Relaxed structures: Ni3Cd on amorphous SiO2

The learned potential PET-MAD made the oxide and the electrode by melting and quenching. DFT then relaxed the atoms toward forces of 0.1 eV/Å.

A periodic stack of oxide and electrode (Cd22Ni67O68Si34), relaxed in r2SCAN:
191
Lattice="10.5 0 0 0 10.5 0 0 0 27.0259" pbc="T T T"
Si 0.817 6.222 0.239
O 1.503 1.951 0.313
Si 0.527 3.257 0.537
O 7.524 9.886 0.671
O 4.768 8.232 0.753
O 0.99 4.752 0.92
O 1.022 9.894 0.891
Si 5.597 5.228 1.319
O 0.447 7.346 1.351
O 6.855 6.317 1.48
O 4.16 5.903 1.644
O 9.953 2.852 1.692
Si 4.112 7.504 2.041
Si 1.145 8.681 1.979
Si 7.515 10.148 2.247
O 2.663 8.187 2.297
O 6.116 0.495 2.416
O 8.959 0.322 2.606
O 6.2 4.327 2.573
O 8.882 4.976 2.718
Si 7.373 5.483 2.811
Si 9.65 3.617 3.095
O 7.379 8.838 3.191
O 0.424 9.259 3.329
O 5.014 7.64 3.362
Si 10.162 0.158 3.712
Si 5.413 0.756 3.838
O 0.82 1.339 3.838
O 0.554 3.923 3.852
O 4.191 1.795 4.007
O 7.211 6.383 4.125
Si 6.464 7.83 4.082
O 8.752 2.765 4.153
O 4.883 9.935 4.616
O 6.655 1.298 4.726
Si 1.046 2.691 4.798
O 9.365 0.332 5.144
O 2.495 3.1 5.37
Si 9.045 1.906 5.532
Si 3.696 2.012 5.579
O 6.361 8.231 5.644
O 10.485 2.507 6.044
Si 5.232 9.349 6.135
O 3.084 0.751 6.323
Si 6.402 1.536 6.308
O 5.076 2.496 6.408
O 7.9 2.084 6.69
O 6.068 0.072 6.951
Cd 3.626 8.288 7.798
Cd 2.014 0.654 8.151
Cd 6.551 6.188 8.949
Cd 9.611 5.079 9.027
Cd 1.688 6.424 9.041
Cd 10.108 9.841 9.031
Cd 1.848 3.434 9.439
Cd 5.771 9.334 9.595
Ni 2.079 8.928 9.777
Cd 9.167 2.189 9.979
Cd 5.772 2.281 10.005
Ni 4.125 6.848 10.052
Ni 7.543 4.192 10.259
Ni 8.139 8.703 10.412
Ni 1.028 1.16 10.585
Cd 3.553 0.418 10.655
Ni 5.089 4.68 10.706
Ni 10.435 8.022 10.861
Ni 7.389 0.415 11.012
Ni 8.584 6.425 11.101
Ni 0.408 5.677 11.3
Ni 6.296 7.327 11.254
Ni 2.773 5.057 11.363
Ni 2.175 7.317 11.546
Ni 3.496 2.767 11.614
Ni 4.056 8.603 11.63
Ni 9.641 10.229 11.559
Ni 1.057 3.366 11.929
Ni 1.508 9.586 12.04
Ni 9.21 4.183 12.094
Ni 7.359 2.699 12.228
Ni 6.892 5.159 12.244
Ni 5.451 1.177 12.427
Ni 4.572 6.191 12.393
Ni 9.841 1.863 12.507
Ni 6.246 9.316 12.513
Ni 8.556 8.383 12.691
Ni 1.835 1.311 12.861
Ni 5.167 3.736 13.011
Ni 0.364 7.432 13.061
Ni 7.791 0.529 13.283
Ni 3.619 10.248 13.319
Ni 2.853 3.958 13.527
Ni 0.591 5.04 13.548
Ni 8.836 6.094 13.455
Ni 2.584 6.355 13.649
Ni 6.602 7.07 13.621
Ni 4.462 8.095 13.879
Ni 3.871 1.915 14.187
Ni 2.087 8.662 14.196
Cd 10.225 10.324 14.166
Ni 8.614 2.802 14.314
Ni 6.311 2.204 14.441
Ni 6.966 4.629 14.537
Ni 5.667 10.455 14.572
Ni 4.734 5.736 14.692
Cd 0.754 2.752 14.752
Ni 7.481 9.023 14.765
Ni 9.536 7.921 14.874
Ni 2.111 0.454 15.204
Ni 9.392 4.849 15.345
Ni 0.901 6.583 15.335
Ni 7.957 0.846 15.64
Ni 4.759 3.656 15.639
Ni 2.513 4.863 15.627
Ni 7.804 6.59 15.67
Ni 3.9 9.497 15.776
Ni 3.192 7.24 15.852
Ni 5.656 7.651 15.867
Ni 0.831 8.838 16.211
Ni 7.221 3.145 16.42
Ni 0.036 0.662 16.706
Cd 4.838 1.308 16.739
Ni 9.525 2.84 16.689
Ni 8.869 9.348 16.693
Ni 6.155 5.35 16.751
Ni 6.413 9.7 16.794
Ni 0.533 4.805 16.976
Ni 9.792 6.925 17.027
Cd 2.083 2.643 17.236
Ni 8.517 4.949 17.621
Ni 1.672 6.976 17.621
Cd 2.338 10.28 17.822
Cd 3.712 5.295 17.851
Cd 7.367 7.535 18.075
Cd 4.372 8.199 18.098
Cd 8.087 1.045 18.157
Cd 5.867 3.468 18.558
Cd 10.414 8.875 18.683
O 8.939 4.508 19.675
O 0.923 3.024 20.137
O 0.876 5.789 20.119
Si 0.029 4.387 20.28
O 2.106 0.62 21.157
O 2.125 8.252 21.212
Si 8.364 4.784 21.255
Si 1.19 1.99 21.401
Si 1.56 6.68 21.355
O 8.27 6.39 21.45
O 9.243 8.807 21.469
O 10.2 1.249 21.576
O 7.029 4.045 21.781
O 9.831 4.286 21.812
O 2.704 5.632 21.854
Si 2.001 9.704 22.026
Si 9.689 10.273 22.135
Si 9.283 7.365 22.285
O 0.312 6.849 22.355
O 1.958 3.028 22.482
O 4.482 3.785 22.66
O 8.284 0.08 22.842
Si 2.946 4.335 22.833
O 0.569 9.761 22.831
Si 6.05 3.512 23.007
O 6.394 1.929 23.248
O 3.047 9.864 23.245
O 8.822 7.255 23.821
Si 7.661 1.13 23.882
O 8.858 2.178 24.234
O 2.732 5.069 24.3
O 6.408 4.288 24.36
O 2.148 7.821 24.491
Si 2.579 9.398 24.741
Si 2.869 6.482 25.125
O 7.363 0.304 25.238
O 4.426 6.876 25.384
Si 8.92 6.974 25.42
O 1.501 10.413 25.428
O 6.338 8.529 25.713
O 3.868 9.44 25.698
Si 9.164 2.402 25.808
O 7.803 5.865 25.821
Si 6.968 4.479 25.864
O 10.289 6.351 26.019
O 8.832 8.494 25.997
O 10.345 3.456 26.09
Si 4.846 8.244 26.174
Si 7.554 9.475 26.168
O 9.776 0.988 26.437
O 7.812 3.158 26.351
O 2.277 6.425 26.619
Si 0.84 0.539 26.789
O 5.696 4.57 26.878

A periodic stack of oxide and electrode (Cd22Ni67O68Si34), relaxed in r2SCAN:
191
Lattice="10.5 0 0 0 10.5 0 0 0 25.0094" pbc="T T T"
Si 6.659 4.567 0.294
Si 3.914 5.686 0.424
O 9.056 2.35 0.489
O 3.068 4.338 0.8
O 5.429 5.407 0.859
Si 0.424 6.848 0.927
O 5.462 9.542 0.875
Si 4.12 10.489 0.914
O 0.724 5.262 1.039
O 9.305 6.998 0.977
O 8.052 9.708 0.958
O 3.453 6.985 1.239
O 2.837 9.57 1.247
O 1.002 2.581 1.278
O 7.84 4.711 1.397
Si 1.66 4.059 1.553
Si 10.013 2.083 1.769
Si 8.474 6.06 2.006
Si 2.734 8.175 2.036
O 4.227 1.137 2.063
O 1.17 7.717 2.099
O 9.88 0.516 2.274
Si 8.388 10.317 2.416
O 7.436 1.092 2.674
O 7.286 6.911 2.688
O 9.538 3.05 2.972
O 9.608 5.759 3.107
O 1.785 4.091 3.17
O 5.729 2.945 3.412
O 3.527 8.48 3.441
Si 4.543 1.77 3.537
O 8.058 9.233 3.6
O 3.572 5.973 3.892
Si 6.841 1.84 3.977
Si 7.412 7.782 4.044
O 3.167 2.16 4.292
Si 4.243 7.399 4.427
O 5.58 0.862 4.482
Si 1.968 3.224 4.536
Si 9.53 3.055 4.595
O 5.841 7.725 4.611
Si 9.758 6.004 4.687
O 8.101 2.275 4.928
O 0.552 2.503 4.948
O 0.833 6.41 4.955
O 8.553 7.086 5.029
Si 2.403 5.933 5.106
O 9.435 4.525 5.293
O 2.367 4.387 5.624
O 3.292 7.198 5.826
Cd 2.419 8.534 7.689
Cd 9.079 0.444 7.824
Cd 10.068 8.155 7.932
Cd 5.73 3.344 8.034
Cd 4.536 0.657 8.153
Cd 5.043 6.325 8.169
Cd 6.667 8.921 8.23
Cd 9.194 3.408 8.353
Cd 1.003 1.703 8.574
Ni 7.392 5.118 9.058
Ni 1.296 6.431 9.165
Cd 2.652 4.09 9.326
Ni 8.179 7.194 9.527
Ni 4.34 8.733 9.514
Ni 2.537 10.417 9.48
Cd 6.881 1.24 9.765
Ni 8.602 9.548 9.979
Ni 9.623 5.387 10.173
Ni 5.454 4.74 10.271
Ni 2.111 8.297 10.257
Ni 3.55 6.397 10.447
Ni 5.972 7.181 10.431
Ni 0.401 10.165 10.367
Ni 4.628 2.462 10.47
Ni 10.265 7.775 10.474
Ni 0.272 3.255 10.605
Ni 9.273 1.365 10.68
Ni 8.026 3.453 10.752
Ni 6.196 9.472 10.873
Ni 2.318 1.783 10.963
Ni 4.194 0.182 11.103
Ni 1.278 5.45 11.309
Ni 7.562 5.596 11.479
Ni 3.625 4.292 11.736
Ni 7.956 7.989 11.693
Ni 4.053 8.282 11.914
Ni 2.147 9.992 12.063
Ni 8.037 10.315 12.141
Ni 6.015 1.097 12.237
Ni 6.03 3.564 12.244
Ni 0.413 1.208 12.35
Ni 5.311 6.008 12.307
Ni 1.388 7.63 12.283
Ni 9.605 4.289 12.397
Ni 9.694 6.649 12.416
Ni 10.163 9.262 12.412
Ni 1.492 3.388 12.589
Ni 8.144 2.108 12.759
Ni 3.925 2.238 12.788
Ni 3.093 6.238 12.926
Ni 6.16 8.625 13.083
Ni 7.196 6.53 13.629
Ni 0.967 5.452 13.721
Cd 4.255 10.369 13.826
Ni 9.396 0.413 14.01
Ni 7.725 4.056 14.014
Ni 8.486 8.578 14.021
Ni 10.119 2.753 14.068
Ni 3.128 4.196 14.089
Ni 2.688 8.356 14.082
Ni 2.043 1.781 14.212
Ni 6.99 0.084 14.274
Ni 5.952 2.294 14.296
Ni 5.432 4.724 14.345
Ni 4.782 7.095 14.333
Ni 0.221 7.71 14.33
Ni 1.08 10.086 14.26
Ni 9.266 5.76 14.496
Ni 8.127 1.951 15.316
Ni 2.618 6.332 15.314
Ni 1.245 3.853 15.492
Ni 7.305 5.688 15.815
Ni 2.71 0.039 15.941
Cd 6.546 8.256 15.89
Ni 9.257 3.92 15.969
Cd 3.796 2.692 16.075
Ni 9.096 7.522 16.137
Ni 1.414 8.447 16.133
Ni 6.582 3.525 16.212
Ni 0.409 6.029 16.17
Ni 3.916 8.434 16.157
Cd 0.387 1.481 16.271
Cd 8.766 10.052 16.42
Cd 5.444 0.445 16.492
Cd 4.862 5.821 16.758
Cd 2.225 5.022 17.662
Cd 8.828 5.536 17.893
Cd 0.132 7.806 18.273
Cd 2.667 9.266 18.262
O 7.564 9.656 19.227
O 9.464 1.01 19.525
O 1.852 1.317 19.691
O 6.718 6.769 19.688
O 4.461 2.038 19.937
O 7.025 1.819 19.962
Si 7.997 0.53 20.082
Si 7.125 8.302 20.089
O 1.525 5.13 20.195
Si 0.325 1.367 20.323
O 5.884 4.256 20.395
Si 5.801 2.643 20.638
Si 3.126 1.591 20.716
O 0.162 2.887 20.942
Si 6.548 5.647 20.922
O 6.075 8.987 21.187
Si 1.399 3.875 21.315
O 8.286 8.124 21.27
O 0.421 0.202 21.418
O 3.22 6.772 21.418
O 7.997 5.188 21.53
Si 1.72 6.22 21.457
O 2.663 2.905 21.566
O 8.001 0.139 21.691
O 3.467 0.359 21.715
O 0.759 7.464 21.817
O 5.667 6.431 22.048
Si 7.408 9.186 22.181
O 5.649 2.357 22.251
O 1.414 4.983 22.524
Si 4.27 7.034 22.624
Si 0.367 10.493 22.996
O 8.03 2.39 23.075
Si 8.573 5.259 23.054
O 4.093 8.607 23.083
Si 3.36 10.071 23.131
Si 10.449 7.702 23.213
O 9.244 6.678 23.278
O 9.883 9.236 23.317
O 9.664 4.128 23.542
O 1.791 9.936 23.48
O 10.486 1.441 23.609
Si 6.53 2.143 23.593
O 7.088 8.809 23.712
Si 9.374 2.575 23.928
O 3.866 6.076 23.867
O 7.254 5.226 23.968
O 6.552 0.681 24.226
O 3.918 0.48 24.377
O 0.908 7.408 24.494
O 6.148 3.101 24.848
Si 6.787 9.79 24.978

A periodic stack of oxide and electrode (Cd22Ni67O68Si34), relaxed in r2SCAN:
191
Lattice="10.5 0 0 0 10.5 0 0 0 26.9734" pbc="T T T"
O 6.302 6.976 0.031
O 4.674 4.864 0.329
Si 2.908 7.975 0.382
Si 4.543 3.306 0.735
O 6.06 2.74 0.823
O 8.741 3.418 0.754
Si 10.127 4.28 0.875
Si 5.275 6.207 1.006
O 6.513 9.49 0.987
O 0.956 3.394 1.158
O 4.047 7.227 1.256
O 2.119 8.987 1.348
Si 7.511 2.706 1.559
O 7.907 1.154 1.749
O 1.862 1.083 1.852
O 3.56 3.177 2.029
Si 2.008 2.66 2.142
O 9.903 5.284 2.121
Si 7.304 10.221 2.191
O 6.119 5.786 2.324
Si 1.882 10.096 2.479
O 8.501 9.222 2.591
O 7.247 3.446 2.983
O 0.49 9.76 3.201
O 6.305 10.475 3.433
Si 6.774 4.903 3.518
Si 9.69 5.805 3.631
Si 9.696 8.921 3.629
O 3.049 10.093 3.599
O 1.616 3.007 3.673
O 10.037 7.366 3.658
O 8.135 5.592 4.087
O 4.079 6.97 4.202
O 5.581 4.742 4.626
O 0.28 5.099 4.606
O 9.829 1.41 4.7
Si 1.462 4.044 4.899
Si 6.039 10.376 5.026
Si 4.271 5.582 5.085
O 9.207 9.37 5.11
O 2.909 4.72 5.21
Si 3.174 10.388 5.186
O 4.628 0.615 5.389
O 5.822 8.787 5.379
Si 4.46 7.912 5.516
Si 8.936 0.367 5.649
O 1.88 0.699 5.704
O 7.332 0.543 5.781
Si 0.506 1.535 5.876
O 3.262 8.927 5.913
O 0.933 3.084 6.128
O 4.625 6.526 6.432
O 9.943 0.76 6.929
Cd 6.174 6.746 8.356
Cd 10.205 3.875 8.452
Cd 2.214 7.272 8.914
Cd 1.821 10.319 9.163
Cd 9.064 0.344 9.293
Ni 5.489 2.37 9.376
Ni 8.485 7.804 9.379
Ni 6.611 9.209 9.384
Ni 3.033 2.18 9.527
Ni 8.294 5.475 9.493
Ni 10.479 6.266 9.452
Ni 4.546 0.172 9.568
Ni 7.91 3.017 9.614
Ni 4.397 8.304 9.745
Ni 2.023 4.467 9.942
Ni 6.139 4.654 9.912
Ni 4.125 5.948 10.245
Ni 0.709 2.28 10.277
Ni 0.06 8.532 10.257
Ni 6.842 0.807 10.516
Ni 4.175 3.669 10.827
Ni 6.39 7.108 10.903
Ni 10.296 4.396 10.985
Ni 0.069 0.208 11.395
Ni 9.25 6.704 11.438
Ni 2.208 9.07 11.412
Ni 5.481 9.45 11.427
Ni 2.367 1.047 11.456
Ni 8.997 2.261 11.526
Ni 6.425 2.883 11.497
Ni 4.615 1.334 11.573
Ni 7.943 4.598 11.601
Cd 1.41 6.565 11.728
Cd 8.127 9.148 11.687
Ni 4.031 7.537 11.992
Ni 5.397 5.258 12.165
Cd 2.408 4.154 12.618
Ni 10.483 8.607 12.691
Ni 0.682 2.187 12.789
Ni 3.773 9.918 12.999
Ni 4.82 3.164 13.154
Cd 7.454 6.465 13.294
Ni 1.467 10.392 13.256
Cd 6.22 0.486 13.395
Cd 9.875 4.438 13.514
Ni 5.553 8.341 13.617
Cd 9.233 0.723 13.703
Ni 3.023 1.718 13.805
Ni 2.201 8.105 13.784
Cd 7.432 3.041 13.856
Ni 4.131 6.181 13.941
Cd 10.105 6.951 14.834
Ni 1.331 3.416 14.935
Cd 7.978 8.922 14.937
Ni 3.545 3.893 15.008
Ni 5.746 4.635 14.972
Ni 0.251 9.443 14.993
Ni 0.921 1.223 15.139
Ni 5.115 2.046 15.234
Ni 2.065 5.928 15.157
Ni 2.86 10.198 15.188
Ni 6.172 6.933 15.444
Ni 3.961 8.014 15.434
Ni 8.086 5.108 15.516
Ni 7.359 0.975 15.726
Ni 9.243 2.757 15.709
Ni 5.516 9.758 15.708
Ni 10.497 4.766 16.174
Ni 1.735 8.156 16.217
Ni 2.942 1.843 16.391
Ni 4.168 5.83 16.379
Ni 9.543 0.427 16.457
Ni 6.942 3.135 16.543
Ni 2.318 4.353 16.994
Ni 8.032 7.086 16.954
Ni 9.915 8.627 17.011
Ni 1.338 10.357 17.035
Ni 4.634 3.552 17.101
Ni 6.325 5.404 17.299
Ni 3.642 9.654 17.282
Ni 5.544 7.856 17.441
Cd 0.594 2.417 17.556
Cd 5.344 1.075 17.684
Ni 3.25 7.444 17.786
Cd 7.545 9.608 17.764
Cd 0.852 6.412 17.906
Cd 8.733 4.501 17.975
Cd 4.018 5.325 18.973
Cd 6.277 3.476 19.146
O 9.957 7.293 19.839
O 0.309 1.957 20.426
O 1.047 9.697 20.698
O 10.331 4.718 20.75
Si 10.487 8.454 20.92
Si 9.789 6.201 21.109
Si 0.959 0.724 21.333
Si 10.212 3.2 21.337
O 9.111 9.145 21.438
O 8.669 2.864 21.597
O 8.288 6.071 21.71
O 2.31 1.437 21.925
O 0.252 7.214 22.026
O 6.114 2.699 22.194
O 3.143 6.71 22.234
O 5.933 7.233 22.423
O 7.755 0.514 22.514
Si 7.609 2.099 22.527
O 10.435 0.543 22.597
O 0.556 3.211 22.726
O 2.982 4.095 22.683
Si 9.092 10.14 22.703
Si 2.097 2.739 22.919
Si 7.223 6.358 22.903
Si 4.447 7.296 23.072
Si 2.888 5.553 23.413
O 6.563 5.015 23.487
O 4.177 8.794 23.604
Si 6.198 3.482 23.664
O 7.582 2.681 24.072
O 8.011 7.059 24.115
O 9.139 9.422 24.123
O 4.202 6.135 24.246
O 2.446 2.237 24.409
O 1.623 5.543 24.425
O 4.933 3.164 24.574
O 4.412 0.556 24.895
Si 8.998 8.039 24.928
Si 4.518 9.461 25.037
Si 3.884 2.05 25.112
O 10.435 7.378 25.15
O 6.037 9.077 25.425
Si 0.867 6.198 25.715
O 3.529 8.879 26.168
O 8.368 8.397 26.373
O 10.443 5.103 26.486
O 3.719 2.399 26.663
O 1.927 6.844 26.748
Si 6.798 8.487 26.722

A periodic stack of oxide and electrode (Cd22Ni67O68Si34), relaxed in r2SCAN:
191
Lattice="10.5 0 0 0 10.5 0 0 0 27.734" pbc="T T T"
O 7.362 8.81 0.504
Si 8.767 8.005 0.716
O 2.176 0.656 1.019
Si 5.885 9.269 0.956
Si 4.86 1.686 1.482
O 9.664 9.095 1.46
O 5.693 0.3 1.582
O 8.953 6.65 1.637
O 5.479 3.121 2.039
O 5.576 8.123 2.031
O 0.058 0.794 2.277
O 1.072 6.434 2.284
O 3.222 4.748 2.374
Si 1.666 1.1 2.526
O 3.562 1.962 2.575
Si 10.022 6.069 2.733
Si 9.608 10.101 2.691
Si 4.122 3.52 2.923
O 9.961 4.454 2.913
Si 2.447 6.034 3.057
O 8.142 0.184 3.169
O 1.27 2.559 3.234
O 3.523 7.226 3.233
Si 5.04 7.737 3.465
O 2.199 10.466 3.603
Si 10.408 3.215 3.874
O 10.185 9.334 3.991
O 9.033 2.398 4.198
O 5.968 6.635 4.243
O 9.654 6.668 4.197
O 5.179 9.083 4.369
Si 8.076 1.12 4.517
O 4.365 3.788 4.481
O 1.977 5.697 4.551
O 6.52 1.504 4.917
Si 2.493 10.428 5.197
O 3.642 1.108 5.336
O 0.474 3.669 5.339
Si 10.09 9.747 5.548
O 8.82 0.271 5.717
Si 1.369 4.922 5.817
Si 6.314 6.5 5.843
Si 9.515 6.806 5.802
Si 5.176 1.348 5.877
O 3.226 9.147 5.945
O 1.017 10.469 5.931
Si 4.86 9.08 5.967
Si 4.325 4.093 6.083
O 7.926 6.412 6.126
O 9.782 8.34 6.311
O 5.446 5.232 6.387
O 0.231 5.914 6.498
O 2.784 4.444 6.564
O 5.615 7.794 6.588
O 4.963 2.721 6.74
O 5.468 10.434 6.671
Cd 6.293 10.266 9.205
Cd 5.793 5.544 9.415
Cd 4.913 2.79 9.532
Cd 2.315 7.038 9.59
Cd 8.59 5.503 9.82
Cd 1.439 0.464 9.926
Cd 9.492 8.54 9.905
Cd 9.019 1.675 10.006
Cd 1.219 4.201 10.29
Ni 4.046 0.505 10.5
Ni 6.947 7.71 10.518
Ni 3.715 4.936 10.784
Ni 7.141 3.427 10.908
Ni 0.129 6.405 11.145
Ni 4.694 7.163 11.181
Ni 3.165 8.975 11.164
Ni 7.853 10.01 11.24
Ni 3.008 2.425 11.267
Ni 6.083 1.34 11.521
Ni 5.543 9.349 11.463
Ni 9.372 3.791 11.639
Ni 0.934 8.661 11.652
Ni 10.159 0.203 11.934
Ni 6.687 5.561 11.963
Ni 8.574 7.118 12.043
Ni 2.33 6.57 12.072
Ni 0.806 2.412 12.191
Ni 5.053 3.513 12.215
Ni 2.128 0.319 12.414
Ni 8.279 1.624 12.513
Ni 2.733 4.246 12.801
Ni 4.388 0.224 12.897
Ni 0.557 4.888 13.006
Ni 6.41 7.736 13.025
Ni 4.498 5.816 13.061
Ni 8.842 9.046 13.21
Ni 7.183 3.56 13.344
Ni 6.771 10.355 13.326
Ni 8.773 5.281 13.426
Ni 0.092 7.27 13.434
Ni 3.183 2.098 13.648
Cd 3.705 8.303 13.623
Ni 0.742 9.567 13.823
Ni 9.684 3.063 13.857
Ni 5.64 1.864 13.966
Ni 9.435 0.459 14.312
Ni 1.047 1.455 14.316
Ni 2.227 6.176 14.343
Ni 6.459 5.506 14.418
Ni 4.446 3.939 14.508
Ni 8.153 7.204 14.598
Ni 7.778 1.828 14.996
Ni 2.786 10.462 15.006
Ni 5.16 10.174 15.155
Ni 7.453 9.476 15.336
Cd 1.824 3.849 15.388
Ni 5.949 7.654 15.425
Ni 1.545 8.164 15.443
Ni 4.274 6.064 15.475
Ni 9.702 8.694 15.534
Ni 8.364 4.205 15.593
Cd 10.327 5.969 15.613
Ni 4.198 1.956 15.852
Ni 6.192 3.31 15.889
Ni 10.062 2.206 15.973
Ni 3.8 8.37 16.215
Ni 0.624 10.412 16.174
Ni 8.821 0.291 16.645
Ni 1.959 1.683 16.699
Ni 6.372 5.498 16.747
Ni 6.35 0.974 16.805
Ni 2.3 6.316 16.809
Ni 4.094 4.205 16.957
Ni 3.861 0.064 17.184
Ni 5.851 9.203 17.242
Ni 8.153 2.532 17.339
Ni 10.325 4.024 17.363
Cd 7.902 7.637 17.398
Cd 1.988 8.915 17.974
Cd 4.579 6.743 18.095
Ni 9.915 9.204 18.078
Cd 0.097 6.656 18.433
Cd 10.443 1.513 18.479
Cd 5.948 3.234 18.549
Cd 8.251 4.922 18.489
Ni 7.697 10.279 18.541
Cd 2.028 4.477 18.608
Cd 3.385 2.085 18.762
Cd 5.111 0.023 19.426
Si 10.178 9.256 20.254
O 7.093 10.368 20.411
O 10.298 0.408 20.7
O 6.404 7.883 21.04
O 1.121 8.743 20.963
O 8.986 8.711 21.295
Si 7.422 9.157 21.395
O 2.142 6.37 21.482
O 4.694 5.846 21.611
O 3.784 8.345 21.551
Si 2.194 7.968 21.837
O 0.472 2.563 21.93
Si 5.112 7.412 21.876
O 2.722 3.933 22.147
Si 10.453 1.043 22.164
Si 3.247 5.454 22.255
Si 1.333 3.526 22.895
O 7.052 9.539 22.952
O 0.894 0.196 23.242
O 9.158 0.915 23.191
O 0.474 4.847 23.328
O 1.935 8.068 23.449
O 5.469 7.552 23.455
O 3.316 5.89 23.828
Si 6.309 8.751 24.144
Si 10.137 0.184 24.324
O 1.686 2.751 24.268
Si 2.515 7.08 24.605
O 9.388 6.444 24.731
Si 0.131 5.4 24.829
O 9.755 9.215 24.871
O 5.253 9.676 24.97
O 7.398 8.127 25.168
O 1.345 6.309 25.42
Si 8.975 7.878 25.401
O 10.369 1.266 25.528
Si 0.787 2.618 25.612
O 10.461 4.035 25.744
O 3.366 7.949 25.665
Si 4.106 9.33 26.065
O 3.017 0.029 26.262
O 1.821 2.389 26.829
O 9.294 7.682 26.973
Si 2.779 1.204 27.36
O 4.839 9.131 27.49
O 4.252 1.825 27.731
